Relaxed structures from a DFT study of the aqueous cleavage of the Si-O bond of Si(OSiH3)2(SiH3)-OSiH3 (a cluster model of silicon's native oxide) by acid hydrolysis with H3O⁺; 3 further explicit waters

They can include metastable forms and fragments. Learned potentials proposed many of the starting structures.

The reactants' complex (21 H, 7 O and 5 Si atoms, charge +1, singlet), relaxed in B3LYP-D4 in a continuum of water:
33
pbc="F F F"
Si 2.457 1.436 -1.375
O 1.162 1.047 -0.398
Si -0.471 0.897 -0.467
Si -1.48 2.768 -1.444
O -0.791 -0.477 -1.305
Si -2.082 -1.319 -1.943
O -0.996 0.655 1.068
Si -1.159 1.472 2.513
O 1.597 -2.121 -1.267
O -1.296 -2.202 1.442
O 1.257 -2.427 1.261
O 2.015 -0.126 2.114
H 3.663 0.871 -0.736
H 2.558 2.91 -1.468
H 2.248 0.856 -2.721
H -1.452 3.9 -0.483
H -2.888 2.44 -1.787
H -0.741 3.142 -2.676
H -1.659 -2.73 -2.064
H -2.404 -0.757 -3.274
H -3.248 -1.189 -1.042
H -2.448 2.2 2.501
H -0.039 2.426 2.669
H -1.146 0.458 3.588
H 1.427 -2.38 0.251
H 0.803 -1.59 -1.474
H 1.524 -2.92 -1.813
H -1.682 -2.456 2.295
H -1.391 -1.231 1.389
H 0.239 -2.398 1.378
H 2.963 -0.032 2.301
H 1.611 -1.544 1.646
H 1.849 0.419 1.32

The products' complex (21 H, 7 O and 5 Si atoms, charge +1, singlet), relaxed in B3LYP-D4 in a continuum of water:
33
pbc="F F F"
Si 1.257 -1.88 -0.381
O 0.044 -1.367 0.614
Si -0.73 -0.156 1.387
Si -2.657 -1.021 2.382
O 0.257 0.555 2.467
Si 1.516 0.482 3.529
O -1.856 0.148 -2.081
Si -2.562 -1.317 -2.434
O 0.885 2.29 -0.894
O 3.148 1.779 0.171
O 0.494 1.047 -3.155
O -1.071 1.046 0.297
H 1.012 -1.407 -1.762
H 2.553 -1.343 0.102
H 1.278 -3.359 -0.347
H -3.553 -1.575 1.334
H -2.291 -2.105 3.33
H -3.38 0.046 3.122
H 2.312 -0.743 3.278
H 2.361 1.682 3.332
H 0.983 0.462 4.911
H -1.69 -2.442 -2.015
H -3.826 -1.347 -1.667
H -2.829 -1.424 -3.889
H 1.79 2.059 -0.456
H 0.829 1.84 -1.8
H 1.131 0.341 -3.358
H 3.276 0.837 0.369
H 3.253 2.233 1.024
H -1.034 0.419 -2.562
H 0.449 1.601 -3.953
H 0.145 1.873 -0.341
H -1.496 0.745 -0.555

An intermediate (21 H, 7 O and 5 Si atoms, charge +1, singlet), relaxed in B3LYP-D4 in a continuum of water:
33
pbc="F F F"
Si 0.593 2.332 2.198
O 0.381 0.879 1.439
Si -0.227 0.131 0.113
Si -1.98 -1.401 0.316
O 0.425 0.465 -1.36
Si 1.827 1.077 -2
O 1.034 -1.259 0.423
Si 2.068 -1.38 1.763
O 1.299 -2.863 -1.466
O -0.34 -1.692 -3.267
O -1.419 1.659 -0.154
O -3.331 1.809 1.568
H 1.514 2.093 3.332
H -0.704 2.842 2.699
H 1.188 3.307 1.255
H -3.264 -0.874 -0.209
H -2.138 -1.706 1.763
H -1.637 -2.656 -0.396
H 1.839 0.729 -3.437
H 2.996 0.479 -1.315
H 1.847 2.548 -1.826
H 2.786 -2.657 1.554
H 1.258 -1.43 2.995
H 3.019 -0.253 1.78
H 2.2 -2.833 -1.825
H 0.707 -2.517 -2.189
H 1.169 -1.952 -0.376
H -1.25 -2.027 -3.248
H -0.381 -0.825 -2.827
H -1.735 1.804 -1.062
H -2.209 1.768 0.478
H -3.305 2.632 2.084
H -4.228 1.77 1.198
